Relaxed crystal structures

Zn2NI (Pnma), relaxed in PBE:
{"group": "Pnma", "cell": {"a": 6.424, "b": 6.302, "c": 8.056}, "sites": [["Zn", "4a", 0, 0, 0], ["Zn", "4c", 0.3446, 0.25, 0.1999], ["N", "4c", 0.0565, 0.25, 0.1265], ["I", "4c", 0.5822, 0.25, 0.8837]]}

HfNI (R-3m), relaxed in PBE:
{"group": "R-3m", "cell": {"a": 3.714, "c": 34.948}, "sites": [["Hf", "6c", 0, 0, 0.1303], ["N", "6c", 0, 0, 0.1917], ["I", "6c", 0, 0, 0.4004]]}

TiNI (Pmmn), relaxed in PBE:
{"group": "Pmmn", "origin": 2, "cell": {"a": 3.971, "b": 3.536, "c": 10.131}, "sites": [["Ti", "2b", 0.25, 0.75, 0.0677], ["N", "2a", 0.25, 0.25, 0.9685], ["I", "2a", 0.25, 0.25, 0.2865]]}

Ca3Mg2N3I (R3m), relaxed in PBE:
{"group": "R3m", "cell": {"a": 3.67, "c": 41.079}, "sites": [["I", "3a", 0, 0, 0], ["Ca", "3a", 0, 0, 0.7314], ["N", "3a", 0, 0, 0.4257], ["Ca", "3a", 0, 0, 0.1243], ["N", "3a", 0, 0, 0.8388], ["Mg", "3a", 0, 0, 0.5121], ["Mg", "3a", 0, 0, 0.89], ["N", "3a", 0, 0, 0.577], ["Ca", "3a", 0, 0, 0.2755]]}

Mg5AsN2I (P4/mmm), relaxed in PBE:
{"group": "P4/mmm", "cell": {"a": 4.202, "c": 9.223}, "sites": [["As", "1a", 0, 0, 0], ["I", "1b", 0, 0, 0.5], ["Mg", "1c", 0.5, 0.5, 0], ["Mg", "4i", 0, 0.5, 0.2309], ["N", "2h", 0.5, 0.5, 0.2257]]}

Hf4N5I (P-3m1), relaxed in PBE:
{"group": "P-3m1", "cell": {"a": 3.567, "c": 13.435}, "sites": [["N", "1a", 0, 0, 0], ["Hf", "2d", "1/3", "2/3", 0.1039], ["N", "2d", "2/3", "1/3", 0.1517], ["N", "2d", "1/3", "2/3", 0.2889], ["Hf", "2d", "2/3", "1/3", 0.3036], ["I", "1b", 0, 0, 0.5]]}

Zn7N4I2 (F-43m), relaxed in PBE:
{"group": "F-43m", "cell": {"a": 9.837}, "sites": [["Zn", "4a", 0, 0, 0], ["Zn", "24g", 0.0478, 0.25, 0.25], ["N", "16e", 0.1204, 0.1204, 0.1204], ["I", "4b", 0.5, 0.5, 0.5], ["I", "4d", 0.75, 0.75, 0.75]]}

Zn4N2ICl (P21), relaxed in PBE:
{"group": "P2_1", "cell": {"a": 6.23, "b": 6.295, "c": 7.96, "beta": 90.06}, "sites": [["Zn", "2a", 0.0019, 0.5091, 0], ["Zn", "2a", 0.3539, 0.2562, 0.1969], ["Zn", "2a", 0.5141, 0.53, 0.4893], ["Zn", "2a", 0.865, 0.2744, 0.3199], ["N", "2a", 0.0572, 0.2583, 0.1246], ["N", "2a", 0.5606, 0.2674, 0.3763], ["I", "2a", 0.5715, 0.2683, 0.8649], ["Cl", "2a", 0.0664, 0.1591, 0.5749]]}

Zn4N2IBr (P21), relaxed in PBE:
{"group": "P2_1", "cell": {"a": 6.319, "b": 6.264, "c": 7.967, "beta": 90.1}, "sites": [["Zn", "2a", 0.0018, 0.5091, -0.0011], ["Zn", "2a", 0.3534, 0.257, 0.1967], ["Zn", "2a", 0.5069, 0.5233, 0.4932], ["Zn", "2a", 0.8604, 0.2751, 0.3143], ["N", "2a", 0.0591, 0.2592, 0.1265], ["N", "2a", 0.5625, 0.2656, 0.3749], ["I", "2a", 0.5777, 0.2668, 0.8726], ["Br", "2a", 0.0776, 0.2156, 0.5974]]}

Zn4N2IBr (Pmc21), relaxed in PBE:
{"group": "Pmc2_1", "cell": {"a": 6.228, "b": 7.935, "c": 6.346}, "sites": [["Zn", "2a", 0, 0.0552, 0], ["Zn", "2b", 0.5, 0.4348, 0.2808], ["Zn", "4c", 0.2517, 0.2498, 0.649], ["N", "2a", 0, 0.1231, 0.708], ["N", "2b", 0.5, 0.3765, 0.5805], ["I", "2a", 0, 0.3642, 0.2227], ["Br", "2b", 0.5, 0.1396, 0.0557]]}

Zn4N2ICl (Pc), relaxed in PBE:
{"group": "Pc", "cell": {"a": 6.2, "b": 7.887, "c": 6.298, "beta": 91.16}, "sites": [["Zn", "2a", 0, 0.0552, 0], ["Zn", "2a", 0.4865, 0.4242, 0.2643], ["Zn", "2a", 0.2493, 0.2489, 0.6539], ["Zn", "2a", 0.7454, 0.2563, 0.6422], ["N", "2a", -0.0062, 0.1241, 0.7074], ["N", "2a", 0.4906, 0.3771, 0.5723], ["I", "2a", -0.0192, 0.3632, 0.218], ["Cl", "2a", 0.4717, 0.154, 0.051]]}
